Relaxed surfaces of TlLaI4 (C2/m)

Miller indices refer to the conventional cell with roughly a = 15.1 Å, b = 4.8 Å, c = 8.8 Å, beta = 100.7°. A slab's termination, or an adsorbate's site, needn't be the most stable one. Unless it was free, the lattice is the bulk crystal's, which may come from another functional.

A (100) slab (8 I, 2 La and 2 Tl atoms), relaxed in r2SCAN+rVV10:
12
Lattice="4.7048 0 0 0 8.6074 0 0 0 26.0952" pbc="T T F"
I 2.352 1.397 7.826
I 0 5.363 7.913
La 0 2.734 9.577
Tl 2.352 7.06 9.821
I 2.352 3.967 11.382
I 0 0.295 11.533
I 2.352 6.775 14.563
I 0 3.104 14.713
Tl 0 0.01 16.274
La 2.352 4.336 16.518
I 2.352 1.708 18.182
I 0 5.673 18.269

A (100) slab (12 I, 3 La and 3 Tl atoms), relaxed in r2SCAN+rVV10 with the first 6 atoms held:
18
Lattice="4.7048 0 0 0 8.6074 0 0 0 32.9069" pbc="T T F"
I 2.352 6.837 14.632
I 0 3.004 14.692
Tl 0 0 16.453
La 2.352 4.304 16.453
I 0 5.604 18.215
I 2.352 1.771 18.275
I 2.352 1.393 7.825
I 0 5.351 7.903
La 0 2.731 9.577
Tl 2.352 7.051 9.808
I 2.352 3.968 11.389
I 0 0.281 11.514
I 0 8.326 21.393
I 2.352 4.639 21.518
Tl 2.352 1.557 23.099
La 0 5.876 23.329
I 0 3.256 25.003
I 2.352 7.214 25.082
